Relaxed structures: amorphous SiO2/HfO2 with an oxide layer of 75% Pm and 25% Ga

Each slab has the added oxide between SiO2 below and HfO2 above. Learned potentials melted, quenched and relaxed it. DFT then relaxed only its middle, for up to 12 steps.

A slab (Ga2Hf24O108Pm6Si24), relaxed in r2SCAN:
164
Lattice="10.5 0 0 0 10.5 0 0 0 30" pbc="T T F"
O 4.485 0.013 5.161
O 4.401 7.62 5.223
O 4.502 2.638 5.707
O 2.312 8.982 5.801
Si 3.951 9.093 5.76
O 3.802 5.15 5.903
Si 5.057 1.201 6.158
O 6.688 1.162 6.323
O 2.048 3.235 6.535
Si 4.222 6.594 6.504
Si 3.596 3.694 6.551
O 0.42 6.954 6.938
Si 1.615 8.083 7.01
O 8.996 0.065 7.21
O 10.227 4.294 7.16
O 5.656 6.439 7.247
O 4.698 9.013 7.223
O 8.428 6.353 7.436
O 2.917 7.122 7.419
Si 7.608 0.792 7.639
Si 0.862 3.185 7.635
O 4.47 0.941 7.675
Si 9.959 5.845 7.677
O 0.477 1.61 7.818
O 0.916 9.347 7.811
Si 10.395 0.1 8.072
O 4.059 3.789 8.099
Si 6.963 6.134 8.139
O 6.933 4.547 8.429
Si 5.059 10.08 8.371
O 8.03 2.126 8.51
O 6.671 10.283 8.538
O 1.39 3.783 9.062
Si 7.161 3.224 9.288
O 10.258 5.768 9.286
Si 4.215 3.074 9.528
O 6.741 6.99 9.48
O 10.066 0.022 9.653
O 3.198 1.844 9.715
O 5.75 2.522 9.654
O 4.415 9.971 9.85
Si 0.838 4.884 10.155
O 8.637 8.487 10.31
O 7.959 3.588 10.625
O 1.999 5.904 10.631
Si 3.482 0.594 10.678
O 4.024 4.056 10.786
Si 7.542 7.419 10.824
Si 9.631 9.601 10.89
O 2.07 0.027 11.129
O 8.314 6.121 11.402
O 0.24 4.115 11.47
Si 7.723 4.679 11.788
O 2.817 8.192 11.849
O 0.263 8.919 11.79
O 8.737 0.036 11.89
O 4.358 1.008 11.95
O 6.577 8.064 11.928
Si 2.468 6.607 12.033
O 6.171 4.878 12.104
Si 4.591 4.526 12.216
Si 1.759 9.372 12.242
Pm 6.292 10.356 12.171
O 3.967 6.02 12.46
Si 10.169 3.682 12.94
O 8.549 4.123 13.036
O 10.05 2.042 13.071
O 1.414 6.437 13.162
Si 8.908 0.902 13.3
O 7.438 1.558 13.438
O 4.355 3.559 13.46
O 1.924 9.946 13.723
O 5.328 9.626 13.941
Pm 5.512 7.413 14.047
Pm 3.881 1.244 14.29
O 0.132 4.296 14.306
O 9.15 10.477 14.57
O 6.505 5.118 15.089
O 0.049 8.265 15.059
O 1.964 2.088 15.15
O 7.507 7.72 15.185
Pm 8.094 3.153 15.329
Ga 4.86 4.169 15.26
Pm 0.998 6.162 15.306
O 3.427 5.298 15.464
Ga 8.877 8.877 15.52
O 5.628 2.499 15.641
Hf 1.484 9.482 15.762
O 2.737 7.897 15.895
O 3.446 10.353 15.899
Si 1.063 2.087 16.447
O 5.235 7.174 16.436
O 10.24 3.082 16.604
Hf 7.128 6.247 16.727
O 0.448 0.577 16.777
O 9.147 6.492 17.036
Hf 4.225 8.914 16.997
O 7.821 1.615 17.122
Hf 3.52 5.723 17.447
O 8.826 9.259 17.376
O 4.795 4.19 17.453
O 7.532 4.269 17.462
O 1.563 5.328 17.511
O 0.87 8.293 17.604
Hf 6.115 2.653 17.724
O 1.88 2.545 17.81
Hf 9.211 0.67 18.237
O 2.79 10.082 18.215
O 5.01 1.092 18.294
Hf 0.172 4.142 18.383
O 3.458 7.565 18.398
Hf 9.695 7.722 18.562
O 5.516 8.969 18.57
O 6.591 6.526 18.719
Hf 3.072 1.411 19.048
O 9.787 2.454 19.336
Hf 1.932 8.674 19.332
O 9.509 5.442 19.515
O 7.953 0.168 19.61
O 0.012 9.698 19.622
O 3.983 5.54 19.728
O 6.441 2.809 19.793
Hf 6.011 10.456 19.83
Pm 7.417 4.837 19.914
O 0.751 7.175 19.884
Hf 5.064 7.363 19.886
O 1.27 4.047 20.043
O 1.569 1.169 20.391
O 3.864 2.821 20.356
O 3.996 0.269 20.628
O 8.939 7.847 20.69
O 3.286 8.092 20.916
O 6.136 8.737 20.96
Hf 2.95 4.516 21.124
Hf 0.252 2.634 21.233
Hf 10.352 6.215 21.508
O 6.162 6.302 21.528
Hf 10.123 9.595 21.642
Hf 5.441 2.625 21.676
O 6.344 0.578 21.759
O 1.799 5.949 21.904
Hf 2.703 0.857 22.139
O 9.892 4.282 22.185
Hf 7.565 7.901 22.22
O 9.851 1.114 22.282
O 1.95 2.786 22.311
O 4.584 4.409 22.413
O 1.417 9.912 22.442
O 7.372 2.989 22.477
O 0.331 7.823 22.69
Hf 2.422 7.981 22.694
O 8.507 9.58 22.838
O 8.628 6.322 22.927
O 4.419 1.6 22.963
Hf 8.14 1.238 23.397
Hf 5.226 6.123 23.436
O 3.539 9.714 23.395
Hf 5.458 10.165 23.376
O 6.024 8.193 23.547
Hf 8.265 4.365 23.611
O 3.472 6.854 23.938
O 6.611 5.124 24.41
O 8.863 2.71 24.516
O 6.698 0.546 24.567

A slab (Ga2Hf24O108Pm6Si24), relaxed in r2SCAN:
164
Lattice="10.5 0 0 0 10.5 0 0 0 29" pbc="T T F"
O 0.985 2.749 5.083
O 1.237 5.369 5.21
O 4.037 5.784 5.281
O 2.299 7.861 5.435
O 2.121 0.061 5.457
O 10.129 0.573 5.458
O 9.185 4.072 5.666
Si 1.067 1.28 5.792
O 7.373 2.01 5.845
Si 0.334 4.105 5.78
O 6.572 4.59 5.769
Si 2.515 6.272 5.758
O 6.233 7.219 5.829
O 8.583 8.67 5.763
Si 5.492 5.781 6.095
Si 7.741 3.559 6.297
Si 1.964 9.177 6.332
O 6.373 9.893 6.302
Si 9.562 9.841 6.371
Si 7.108 8.425 6.461
Si 7.122 0.737 6.86
O 0.416 9.106 6.882
O 8.574 0.166 7.387
O 1.441 1.63 7.361
O 0.587 4.054 7.381
O 2.531 6.176 7.376
O 5.068 5.57 7.655
O 2.905 9.26 7.658
O 3.155 3.699 7.926
O 7.752 3.458 7.952
O 7.347 8.009 8.021
O 6.284 1.317 8.117
Si 1.657 3.068 8.098
Si 3.575 5.255 8.21
Si 6.923 2.522 8.997
Si 2.619 9.51 9.256
Si 7.807 7.838 9.59
O 1.477 2.993 9.673
O 3.176 5.534 9.72
O 1.411 8.554 9.662
O 2.243 0.492 9.802
O 5.758 3.332 9.768
O 9.234 8.527 9.895
O 4.051 9.152 9.965
O 7.874 1.809 10.143
O 7.81 6.308 10.155
O 6.661 8.726 10.47
Si 1.483 1.674 10.608
Si 0.179 8.139 10.644
O 10.383 1.453 10.796
O 9.158 3.974 10.77
O 0.281 6.544 10.802
Si 5.101 8.439 10.933
O 4.852 6.87 11.009
Si 9.106 2.39 11.14
Si 3.685 5.764 11.193
Si 8.21 5.217 11.341
Si 5.682 3.468 11.406
O 4.359 4.38 11.795
O 6.865 4.465 11.839
O 2.23 2.016 11.984
O 5.633 2.05 12.106
O 0.309 8.867 12.071
Pm 6.99 0.358 12.195
O 2.604 6.018 12.347
O 5.053 9.121 12.435
O 8.609 1.934 12.603
O 8.917 5.832 12.629
Hf 0.459 5.807 12.657
O 0.6 3.854 13.055
Si 1.644 2.633 13.409
O 5.008 6.797 13.702
Si 4.729 8.358 13.92
Hf 4.019 5.066 13.982
O 0.869 1.42 14.114
O 2.873 3.285 14.249
Pm 0.973 9.059 14.198
O 7.766 10.367 14.236
O 0.373 6.799 14.336
O 3.271 8.661 14.542
Pm 9.277 1.73 14.946
O 5.789 8.937 14.978
O 5.253 4.186 15.164
O 8.059 3.825 15.42
O 2.935 5.786 15.4
Si 7.358 9.276 15.396
O 10.078 10.124 15.551
O 8.156 7.883 15.722
Pm 9.456 5.572 15.876
O 0.536 3.692 16.385
Pm 3.053 3.857 16.665
Hf 6.554 4.285 16.672
Pm 3.523 7.481 16.808
O 7.307 9.868 16.891
O 1.399 8.545 17.13
Ga 0.208 10.101 17.225
O 4.721 5.512 17.412
O 7.225 6.055 17.41
O 1.419 0.937 17.607
O 5.455 2.833 17.591
O 9.255 1.316 17.702
O 8.802 4.01 17.936
O 9.527 6.693 17.927
Hf 7.755 8.118 17.898
Hf 0.01 2.883 18.127
O 2.041 6.033 18.053
O 5.586 8.02 18.142
Ga 0.642 7.47 18.402
O 9.646 9.246 18.555
O 2.094 3.109 18.709
O 3.544 9.966 19.102
Hf 5.512 6.04 19.205
Hf 2.252 1.016 19.413
Hf 8.799 5.364 19.403
Hf 8.717 0.433 19.454
Hf 5.574 2.921 19.536
O 6.837 4.49 19.542
O 7.164 9.618 19.484
O 0.083 4.302 19.69
O 4.113 4.534 19.74
Hf 2.028 4.969 19.714
Hf 5.18 9.155 19.773
O 7.41 6.982 19.898
O 0.235 1.444 19.957
O 7.281 1.81 19.998
O 3.953 1.844 20.081
O 0.527 6.857 20.086
O 4.123 7.347 20.053
O 2.084 0.446 21.644
O 5.593 0.45 21.642
O 9.094 0.449 21.637
O 2.082 5.698 21.646
O 5.591 5.703 21.642
O 9.089 5.703 21.648
O 2.087 2.971 21.844
O 5.59 2.974 21.834
O 9.088 2.977 21.836
O 2.097 8.223 21.841
O 5.596 8.226 21.832
O 9.099 8.224 21.84
Hf 0.336 1.856 22.127
Hf 3.839 1.859 22.129
Hf 7.341 1.859 22.123
Hf 0.346 7.107 22.134
Hf 3.846 7.11 22.128
Hf 7.346 7.11 22.128
Hf 2.088 4.442 23.229
Hf 5.591 4.444 23.223
Hf 9.088 4.443 23.229
Hf 2.097 9.692 23.229
Hf 5.598 9.692 23.224
Hf 9.099 9.695 23.225
O 0.34 0.481 23.599
O 3.842 0.483 23.597
O 7.35 0.483 23.593
O 0.34 5.731 23.606
O 3.838 5.734 23.595
O 7.337 5.735 23.601
O 0.334 3.29 23.656
O 3.842 3.294 23.654
O 7.337 3.293 23.652
O 0.35 8.539 23.661
O 3.852 8.542 23.656
O 7.345 8.543 23.654

A slab (Ga2Hf24O108Pm6Si24), relaxed in r2SCAN:
164
Lattice="10.5 0 0 0 10.5 0 0 0 29" pbc="T T F"
O 5.09 1.649 5.213
O 2.459 2.173 5.228
O 3.092 10.142 5.195
O 7.808 2.2 5.478
O 2.63 7.328 5.502
Si 3.602 1.123 5.698
O 6.095 4.151 5.739
O 10.441 2.784 5.793
Si 6.279 2.517 5.929
O 2.141 4.635 5.886
O 0.182 6.115 5.948
O 9.418 0.23 5.956
Si 3.26 8.761 6.045
Si 1.507 3.139 6.125
Si 9.194 1.832 6.254
Si 1.749 6.162 6.278
O 4.846 8.746 6.269
O 8.343 5.433 6.385
O 9.32 8.074 6.512
Si 6.777 5.261 6.73
O 6.265 6.781 6.685
O 7.219 9.412 6.808
Si 9.443 6.507 6.884
Si 8.832 9.543 6.909
Si 6.088 8.315 7.175
O 3.617 1.126 7.329
O 6.202 2.205 7.528
O 2.619 8.9 7.523
O 1.699 2.822 7.72
O 8.988 1.961 7.879
O 1.749 6.509 7.886
O 6.53 4.688 8.229
Si 3.077 2.262 8.356
O 9.324 9.931 8.407
O 4.138 3.494 8.456
O 9.465 6.393 8.515
Si 5.746 3.326 8.606
Si 2.61 7.685 8.598
O 5.972 8.357 8.808
O 3.969 6.852 8.911
Si 9.317 0.913 9.037
O 0.213 1.294 9.678
O 1.36 7.854 9.694
O 2.822 1.536 9.762
Si 0.071 6.743 9.847
Si 4.886 7.848 9.86
O 6.141 2.947 10.092
O 8.187 1.041 10.159
O 3.768 8.959 10.296
O 0.792 5.468 10.548
Si 1.496 1.102 10.602
O 9.625 7.507 10.984
O 1.545 10.05 11.061
O 5.385 7.09 11.159
Si 7.673 0.399 11.518
O 7.669 9.264 11.459
Si 2.723 9.058 11.616
Si 5.889 2.653 11.665
Pm 2.707 5.215 11.716
O 6.169 0.981 11.823
O 1.398 2.128 11.832
O 4.349 3.029 12.001
Si 8.557 8.008 12.07
O 2.619 7.547 12.276
O 7.554 6.771 12.455
O 7.033 3.346 12.56
Si 5.968 7.079 12.703
O 8.562 0.832 12.806
O 3.289 9.915 12.861
Pm 9.999 2.615 13.165
Pm 3.128 1.661 13.443
O 5.185 5.901 13.445
O 8.982 8.587 13.534
O 2.045 4.212 13.565
O 5.788 8.435 13.591
O 0.865 1.441 14.406
Pm 7.058 10.417 14.399
Pm 6.759 4.399 14.521
Pm 3.637 8.179 14.502
O 4.961 0.611 14.637
O 9.218 4.136 14.625
O 4.673 3.461 14.872
Si 9.48 8.413 15.115
O 0.394 9.123 15.156
Hf 2.833 4.329 15.355
O 9.568 6.884 15.509
Ga 1.182 0.164 15.613
O 7.128 2.119 15.567
O 3.334 6.192 15.72
O 2.817 9.778 15.842
O 2.832 2.317 15.998
O 8.357 9.306 15.976
Hf 4.991 1.847 16.126
Hf 9.742 5.027 16.305
O 1.235 4.865 16.594
O 7.526 5.391 16.652
O 6.368 0.448 17.399
O 5.812 3.322 17.433
O 1.197 0.567 17.473
O 9.274 3.495 17.512
O 4.048 7.896 17.5
Hf 7.707 2.402 17.571
O 1.451 7.81 17.562
O 3.868 0.828 17.707
O 3.379 4.19 17.794
Hf 2.749 6.183 17.797
O 6.978 7.748 17.821
Hf 2.764 9.444 17.867
Ga 7.868 9.598 17.913
Si 7.665 6.258 18.006
Hf 2.535 2.368 18.097
O 8.816 0.842 18.154
O 9.276 6.333 18.276
O 9.438 9.114 18.869
Hf 0.009 0.469 19.143
Hf 5.105 4.109 19.141
Hf 0.194 7.547 19.106
Hf 5.334 7.825 19.11
Hf 5.335 0.698 19.197
O 4.311 6.036 19.191
O 6.832 5.704 19.327
O 4.162 9.475 19.417
O 1.196 2.165 19.512
O 4.032 2.423 19.539
O 6.73 2.361 19.539
O 1.56 6.07 19.498
O 1.409 9.43 19.552
O 6.709 9.524 19.572
O 0.28 0.645 21.216
O 5.53 0.64 21.228
O 0.275 4.141 21.217
O 5.525 4.135 21.23
O 0.278 7.643 21.218
O 5.527 7.631 21.23
O 2.809 0.64 21.412
O 8.058 0.638 21.422
O 2.805 4.144 21.414
O 8.052 4.135 21.43
O 2.807 7.642 21.414
O 8.055 7.637 21.425
Hf 1.692 2.391 21.695
Hf 6.941 2.385 21.717
Hf 1.691 5.892 21.698
Hf 6.941 5.886 21.716
Hf 1.692 9.392 21.698
Hf 6.944 9.387 21.712
Hf 4.275 0.638 22.809
Hf 9.533 0.639 22.807
Hf 4.274 4.139 22.81
Hf 9.533 4.136 22.809
Hf 4.274 7.638 22.81
Hf 9.531 7.638 22.808
O 0.328 2.391 23.174
O 3.128 2.391 23.225
O 5.571 2.385 23.189
O 8.385 2.385 23.242
O 0.327 5.889 23.175
O 3.128 5.892 23.23
O 5.572 5.884 23.189
O 8.387 5.889 23.238
O 0.326 9.394 23.173
O 3.128 9.39 23.233
O 5.57 9.388 23.179
O 8.385 9.39 23.238

A slab (Ga2Hf24O108Pm6Si24), relaxed in r2SCAN:
164
Lattice="10.5 0 0 0 10.5 0 0 0 29" pbc="T T F"
O 4.387 8.602 5.088
O 2.157 7.042 5.228
O 7.006 9.18 5.253
O 1.742 9.541 5.306
O 4.971 0.527 5.498
O 9.665 8.575 5.515
Si 2.89 8.423 5.663
Si 5.517 9.542 5.805
O 5.868 2.868 5.942
O 10.315 5.756 5.908
O 10.125 0.453 6.035
O 2.182 4.626 5.967
O 7.888 6.806 6.011
O 8.047 4.34 6.112
Si 8.16 8.385 6.087
Si 0.329 9.527 6.125
Si 1.388 6 6.205
O 3.144 2.26 6.251
Si 4.702 1.822 6.409
O 0.4 2.81 6.426
Si 8.85 5.644 6.576
Si 1.938 3.24 6.73
Si 7.188 3.207 6.834
Si 9.874 1.693 7.007
O 8.286 2.009 6.99
O 3.113 8.473 7.28
O 5.635 9.435 7.418
O 1.496 6.551 7.737
O 8.072 8.752 7.681
O 0.643 9.047 7.663
O 4.987 1.571 8.002
O 8.966 5.626 8.2
Si 1.843 8.073 8.204
O 1.97 3.516 8.315
O 6.578 3.609 8.304
O 10.328 1.296 8.492
Si 6.776 9.222 8.545
O 2.27 0.57 9.195
O 7.039 0.036 9.456
O 6.392 7.999 9.531
Si 9.567 6.049 9.641
Si 0.815 0.901 9.7
Pm 4.313 0.618 9.821
Si 6.051 3.657 9.791
Si 1.37 3.775 9.834
O 10.22 7.523 9.751
O 2.109 8.324 9.765
O 0.133 4.855 10.017
O 5.294 5.051 10.223
O 4.738 2.792 10.408
O 0.933 2.348 10.515
O 8.24 6.232 10.634
O 0.3 10.091 10.564
O 2.599 4.407 10.708
Si 0.703 8.483 10.678
O 7.238 3.339 10.865
Si 7.224 7.546 10.885
Si 7.412 10.313 11.052
Si 4.139 4.227 11.161
O 8.138 8.887 11.214
O 8.285 1.02 11.65
O 5.888 10.331 11.656
O 6.249 7.208 12.067
O 0.945 7.839 12.099
Si 7.628 2.414 12.188
O 3.68 1.088 12.405
O 4.49 4.449 12.659
Si 5.175 0.736 12.919
Pm 6.777 5.23 12.851
O 6.245 1.995 12.957
O 8.481 3.403 13.089
Pm 0.944 6.266 13.66
O 8.901 6.377 13.78
O 1.181 3.944 14.043
Pm 2.222 1.838 14.27
O 5.253 10.47 14.296
O 0.826 0.139 14.714
O 9.086 9.034 14.704
O 6.639 4.67 14.95
Si 8.41 7.488 14.898
O 0.889 7.916 15.181
Pm 9.077 3.895 15.334
O 3.288 5.229 15.318
O 6.861 7.798 15.32
Si 0.137 9.325 15.348
Pm 7.036 10.334 15.61
O 3.786 2.49 15.844
Ga 1.812 4.26 15.883
Hf 4.977 4.344 15.904
O 8.003 1.916 16.148
O 0.632 2.673 16.136
O 0.561 5.55 16.131
O 8.871 6.742 16.288
O 10.419 9.23 16.994
O 5.288 5.863 17.334
Hf 0.393 7.221 17.3
O 5.793 0.826 17.542
O 7.826 9.326 17.496
Hf 7.247 7.363 17.572
O 5.649 3.322 17.654
O 2.363 3.629 17.699
O 5.429 8.436 17.701
O 2.329 7.941 17.846
Hf 3.957 1.953 17.902
O 9.157 3.66 17.864
O 1.98 0.871 18.029
Hf 0.46 2.201 18.01
Hf 7.582 2.002 18.151
Ga 4.061 7.274 18.174
O 9.519 0.937 18.393
O 9.224 7.263 18.604
O 0.64 5.782 18.897
O 7.293 5.796 18.986
Hf 9.015 9.572 19.142
Hf 5.644 4.649 19.206
Hf 2.318 9.633 19.175
Hf 5.755 9.876 19.173
O 4 0.44 19.279
Hf 9.185 5.067 19.288
Hf 2.215 4.679 19.376
O 3.865 5.831 19.376
O 7.399 0.537 19.542
O 3.947 3.227 19.659
O 0.557 3.314 19.739
O 7.33 3.37 19.718
O 0.449 8.976 19.686
O 3.957 8.505 19.762
O 7.292 8.461 19.754
O 2.167 4.483 21.362
O 5.668 4.48 21.361
O 9.166 4.482 21.361
O 2.173 9.728 21.357
O 5.668 9.732 21.36
O 9.174 9.733 21.357
O 2.17 1.955 21.548
O 5.672 7.202 21.549
O 5.665 1.954 21.552
O 9.167 1.957 21.555
O 2.167 7.203 21.558
O 9.164 7.206 21.556
Hf 0.418 3.072 21.841
Hf 3.916 3.074 21.843
Hf 7.416 3.072 21.843
Hf 0.417 8.319 21.84
Hf 3.92 8.32 21.842
Hf 7.417 8.322 21.84
Hf 2.17 0.484 22.939
Hf 5.666 0.486 22.944
Hf 9.169 0.484 22.941
Hf 2.164 5.734 22.948
Hf 5.668 5.736 22.945
Hf 9.163 5.734 22.946
O 0.415 4.438 23.317
O 3.914 4.442 23.318
O 7.415 4.442 23.316
O 0.422 9.688 23.312
O 3.921 9.691 23.314
O 7.421 9.695 23.309
O 0.421 1.63 23.364
O 3.915 1.635 23.371
O 7.415 1.635 23.37
O 0.411 6.881 23.37
O 3.92 6.883 23.369
O 7.413 6.886 23.376

A slab (Ga2Hf24O108Pm6Si24), relaxed in r2SCAN:
164
Lattice="10.5 0 0 0 10.5 0 0 0 29" pbc="T T F"
O 1.002 2.716 5.306
O 2.278 7.878 5.328
O 2.104 0.169 5.369
O 9.487 4.816 5.423
O 1.642 5.239 5.435
O 3.65 2.209 5.571
O 10.461 9.365 5.631
Si 0.465 4.179 5.848
Si 2.14 1.703 5.921
Si 1.547 9.244 5.91
O 4.192 6.049 6.013
Si 2.596 6.413 6.033
O 9.032 7.354 6.014
O 7.857 9.764 5.977
O 6.905 5.936 6.072
O 5.622 3.816 6.17
O 6.033 1.217 6.343
Si 8.516 5.862 6.285
Si 9.152 8.893 6.442
Si 4.952 2.414 6.519
Si 5.515 5.344 6.686
Si 6.982 0.121 7.045
O 0.287 3.91 7.439
O 1.738 9.137 7.513
O 2.01 1.713 7.557
O 2.138 6.531 7.588
O 8.753 5.523 7.848
O 6.092 9.52 7.875
O 8.085 0.843 8.029
O 4.447 2.524 8.069
O 9.304 9.105 8.078
O 5.449 5.414 8.322
O 3.814 0.083 8.437
Si 2.284 7.912 8.41
Si 9.769 4.477 8.539
Si 3.244 1.565 8.599
O 3.886 8.082 8.659
Si 4.805 9.402 8.846
O 9.084 3.07 8.93
Si 8.741 1.564 9.288
Si 9.122 9.501 9.646
O 9.877 0.512 9.807
O 1.55 7.991 9.825
O 0.001 5.076 9.854
Si 5.585 5.108 9.902
O 2.831 2.119 10.067
O 7.079 4.512 10.161
O 7.642 9.772 10.172
O 7.729 1.868 10.546
O 5.19 9.199 10.467
O 5.262 1.406 10.558
O 4.559 4.041 10.564
O 5.451 6.532 10.635
O 9.706 8.342 10.58
Si 4.196 2.504 11
Si 7.699 3.406 11.145
Ga 6.529 0.259 11.222
Si 1.916 8.592 11.311
Si 4.852 7.822 11.375
O 1.949 10.168 11.448
Si 10.342 4.863 11.487
O 9.223 3.683 11.567
O 3.274 7.776 11.597
O 9.642 6.2 12.102
Si 9.809 7.811 12.105
Pm 1.363 1.705 12.204
O 1.098 4.236 12.273
O 3.646 2.288 12.488
O 6.878 3.304 12.517
O 0.905 8.021 12.506
O 5.415 7.871 12.87
O 6.493 0.119 13.009
O 8.906 8.7 13.063
O 8.821 1.57 13.345
Si 7.839 2.792 13.789
Hf 8.231 10.212 14.227
O 1.857 1.545 14.329
Si 4.564 7.715 14.297
Pm 4.582 0.962 14.406
O 3.385 6.568 14.377
O 8.321 4.147 14.52
Pm 2.019 4.441 14.604
O 3.836 9.126 14.658
O 6.598 2.306 14.771
Pm 1.551 7.933 15.144
O 4.065 3.409 15.173
O 5.79 7.15 15.222
O 0.407 5.991 15.345
Pm 6.176 4.813 15.441
O 0.191 3.294 15.532
O 6.752 10.042 15.564
O 9.025 0.903 15.8
O 8.988 8.739 15.786
O 0.722 9.904 15.769
Hf 0.642 1.404 16.004
Hf 9.536 4.785 16.299
O 7.867 6.071 16.446
Hf 7.25 7.995 16.471
Hf 7.273 1.506 16.608
O 5.042 1.318 16.827
O 2.261 4.46 17.04
Hf 3.733 3.067 17.133
O 8.003 3.278 17.144
O 2.242 1.632 17.309
O 5.277 4.447 17.441
Hf 10.107 9.307 17.483
O 1.205 8.079 17.559
O 5.712 8.558 17.646
O 10.487 0.734 18
O 10.182 4.567 18.17
O 8.384 8.364 18.289
Hf 5.262 10.305 18.344
O 7.181 0.922 18.434
O 3.359 10.088 18.949
Hf 1.58 4.641 18.992
O 3.428 3.458 19.148
O 3.375 6.245 19.112
Hf 1.721 0.957 19.216
Hf 2.232 7.907 19.34
Pm 8.355 2.858 19.383
Hf 4.973 4.831 19.362
Ga 7.093 8.056 19.577
O 0.887 2.793 19.796
O 6.186 3.229 19.812
O 6.223 6.426 19.781
O 0.937 6.453 19.825
O 0.912 9.67 19.779
O 6.156 9.609 19.936
O 2.247 1.123 21.468
O 7.494 1.118 21.456
O 2.25 4.62 21.474
O 7.496 4.625 21.458
O 2.247 8.115 21.467
O 7.495 8.117 21.462
O 4.967 1.111 21.656
O 10.222 1.121 21.657
O 4.972 4.614 21.665
O 10.223 4.617 21.662
O 4.97 8.111 21.662
O 10.221 8.119 21.656
Hf 6.083 2.863 21.939
Hf 6.089 6.364 21.95
Hf 0.838 9.868 21.947
Hf 6.084 9.864 21.945
Hf 0.84 2.869 21.956
Hf 0.841 6.368 21.953
Hf 8.75 1.118 23.041
Hf 8.75 4.617 23.044
Hf 8.753 8.118 23.044
Hf 3.502 1.11 23.052
Hf 3.506 4.611 23.058
Hf 3.502 8.11 23.053
O 2.211 2.863 23.431
O 7.458 2.87 23.407
O 2.21 6.37 23.429
O 7.46 6.369 23.423
O 2.211 9.867 23.419
O 7.458 9.874 23.414
O 4.654 2.858 23.475
O 9.898 2.867 23.477
O 4.654 6.36 23.48
O 9.9 6.37 23.471
O 4.654 9.86 23.478
O 9.9 9.868 23.47

A slab (Ga2Hf24O108Pm6Si24), relaxed in r2SCAN:
164
Lattice="10.5 0 0 0 10.5 0 0 0 29" pbc="T T F"
O 3.56 4.599 5.087
O 1.228 3.155 5.29
O 6.222 5.467 5.341
O 5.62 2.829 5.413
O 1.014 5.761 5.44
O 0.452 0.403 5.684
Si 5.069 4.354 5.733
Si 2.032 4.522 5.739
O 6.392 0.08 5.798
O 8.871 6.285 5.755
O 6.923 8.059 5.862
O 0.21 8.219 5.945
Si 7.275 6.494 6.096
Si 10.4 6.647 6.241
Si 0.953 1.858 6.251
Si 6.131 1.59 6.365
Si 10.399 9.663 6.617
Si 7.186 9.444 6.677
O 8.786 9.761 6.787
O 2.431 1.623 6.86
O 7.603 1.926 6.924
O 10.278 2.245 7.305
O 4.848 4.446 7.34
O 2.263 4.556 7.351
O 5.017 1.381 7.519
O 8.531 4.134 7.68
O 7.056 6.276 7.688
Si 8.781 2.547 7.812
O 0.083 6.417 7.851
Si 3.51 1.493 8.052
O 0.661 9.747 8.063
O 6.623 9.384 8.212
Si 3.548 4.322 8.309
Si 7.683 5.137 8.618
O 3.064 0.186 8.862
O 3.448 2.837 8.957
O 8.382 2.138 9.323
Si 1.634 10.094 9.348
O 3.632 5.444 9.433
Si 10.331 6.032 9.397
O 6.565 4.573 9.62
O 8.747 5.857 9.602
Si 6.242 9.474 9.773
O 0.576 4.64 9.855
O 6.22 0.56 10.022
O 4.828 8.775 10.157
O 0.895 0.677 10.288
O 2.193 8.888 10.297
Si 7.404 1.56 10.505
O 0.325 7.136 10.477
O 7.356 8.813 10.761
Si 3.658 5.364 11.023
Si 3.54 8.54 11.117
Si 6.495 4.263 11.216
O 6.465 2.662 11.277
Si 0.892 4.29 11.421
O 3.488 6.899 11.515
O 8.359 0.904 11.55
O 2.507 4.447 11.657
O 5.035 4.856 11.691
Si 1.121 1.271 11.8
O 0.493 2.79 11.804
Si 0.053 6.997 12.099
O 7.66 4.783 12.165
O 2.647 1.17 12.3
O 8.965 7.341 12.255
Si 7.717 8.382 12.271
O 0.18 5.377 12.385
O 3.713 9.053 12.637
O 0.227 0.43 12.868
O 6.52 7.436 12.891
O 0.973 7.844 13.075
O 8.013 9.428 13.459
Ga 7.583 5.903 13.567
Pm 8.685 1.088 13.653
Pm 4.449 7.138 13.741
Pm 3.902 1.617 14.132
Pm 1.575 9.733 14.206
O 5.921 5.304 14.347
O 6.569 2.571 14.584
O 1.889 1.661 14.891
O 8.458 6.467 14.98
Si 5.822 3.914 15.158
O 3.74 10.105 15.274
O 4.236 3.656 15.39
O 9.543 2.434 15.488
Pm 8.441 8.556 15.63
O 10.44 9.712 15.831
O 7.63 0.329 15.869
O 3.742 7.235 15.888
Ga 0.827 2.479 16.072
Hf 7.821 2.206 16.486
O 6.63 4.022 16.582
O 1.27 4.103 16.82
Hf 3.912 8.946 16.853
Pm 3.485 5.083 17.237
O 5.905 8.944 17.251
O 1.254 1.417 17.64
O 1.967 9.107 17.606
O 6.02 1.453 17.726
Hf 0.224 10.107 17.84
O 8.921 3.724 17.91
O 8.943 6.339 17.921
O 8.846 9.069 17.881
O 8.854 1.116 17.979
O 5.548 6.079 17.965
O 1.732 6.346 17.977
Hf 0.115 5.075 18.218
Hf 7.294 5.086 18.245
Hf 7.15 10.236 18.229
O 3.642 3.337 18.797
O 3.903 8.646 18.991
Hf 1.983 2.18 19.406
Hf 5.334 2.257 19.429
Hf 2.057 7.704 19.389
Hf 9.061 2.372 19.525
O 0.391 3.539 19.523
O 6.932 3.547 19.474
Hf 5.433 7.447 19.464
Hf 8.962 7.699 19.495
O 0.254 8.765 19.471
O 7.082 8.744 19.648
O 0.155 1 19.913
O 3.651 1.05 19.929
O 0.073 6.247 19.948
O 7.276 6.24 19.946
O 7.166 0.975 19.955
O 3.665 6.336 19.955
O 1.917 2.174 21.578
O 5.42 2.177 21.575
O 8.911 2.18 21.579
O 1.933 7.423 21.571
O 5.427 7.426 21.571
O 8.919 7.428 21.578
O 1.926 4.896 21.771
O 5.426 4.898 21.773
O 8.926 4.902 21.781
O 1.922 10.148 21.767
O 5.426 10.151 21.766
O 8.924 10.15 21.769
Hf 0.173 0.764 22.06
Hf 3.674 0.765 22.056
Hf 7.174 0.769 22.058
Hf 0.178 6.011 22.061
Hf 3.677 6.014 22.057
Hf 7.174 6.017 22.063
Hf 1.923 3.428 23.163
Hf 5.422 3.428 23.163
Hf 8.921 3.429 23.168
Hf 1.928 8.676 23.156
Hf 5.427 8.679 23.155
Hf 8.925 8.681 23.161
O 0.168 2.132 23.534
O 3.673 2.134 23.53
O 7.167 2.136 23.536
O 0.183 7.382 23.527
O 3.681 7.385 23.529
O 7.171 7.387 23.535
O 0.177 4.574 23.593
O 3.672 4.577 23.589
O 7.172 4.579 23.593
O 0.175 9.823 23.586
O 3.675 9.827 23.581
O 7.177 9.829 23.583
